Relaxed surfaces of ThPd3 (Pm-3m)

Miller indices refer to the conventional cell with roughly a = 4.2 Å. A slab's termination, or an adsorbate's site, needn't be the most stable one. Unless it was free, the lattice is the bulk crystal's, which may come from another functional.

A (111) slab (9 Pd and 3 Th atoms), relaxed in r2SCAN:
12
Lattice="5.9363 0 0 2.9682 5.141 0 0 0 20.467" pbc="T T F"
Th 5.936 3.427 7.781
Pd 1.488 0.859 7.894
Pd 4.448 0.859 7.894
Pd 2.968 3.422 7.894
Th 2.968 1.714 10.234
Pd 5.936 1.714 10.234
Pd 4.452 4.284 10.234
Pd 7.42 4.284 10.234
Pd 2.968 0.005 12.573
Pd 1.488 2.568 12.573
Pd 4.448 2.568 12.573
Th 0 0 12.686

A (111) slab with CO added as an adsorbate (1 C, 1 O, 9 Pd and 3 Th atoms), relaxed in r2SCAN with the first 8 atoms held:
14
Lattice="5.9363 0 0 2.9682 5.141 0 0 0 20.467" pbc="T T F"
Th 5.936 3.427 6.531
Pd 1.488 0.859 6.644
Pd 4.448 0.859 6.644
Pd 2.968 3.422 6.644
Th 2.968 1.714 8.984
Pd 5.936 1.714 8.984
Pd 4.452 4.284 8.984
Pd 7.42 4.284 8.984
Th 5.936 0.006 11.437
Pd 4.466 2.583 11.422
Pd 7.406 2.583 11.422
Pd 5.936 5.134 11.424
C 2.968 1.743 12.736
O 2.968 1.734 13.915

A (111) slab with CO added as an adsorbate (1 C, 1 O, 9 Pd and 3 Th atoms), relaxed in r2SCAN with the first 8 atoms held:
14
Lattice="5.9363 0 0 2.9682 5.141 0 0 0 20.467" pbc="T T F"
Th 5.936 3.427 6.531
Pd 1.488 0.859 6.644
Pd 4.448 0.859 6.644
Pd 2.968 3.422 6.644
Th 2.968 1.714 8.984
Pd 5.936 1.714 8.984
Pd 4.452 4.284 8.984
Pd 7.42 4.284 8.984
Pd 3.039 0.04 11.314
Pd 1.554 2.612 11.314
Th 0.027 0.016 11.441
Pd 4.62 2.667 11.474
C 4.926 2.844 13.371
O 4.974 2.872 14.517
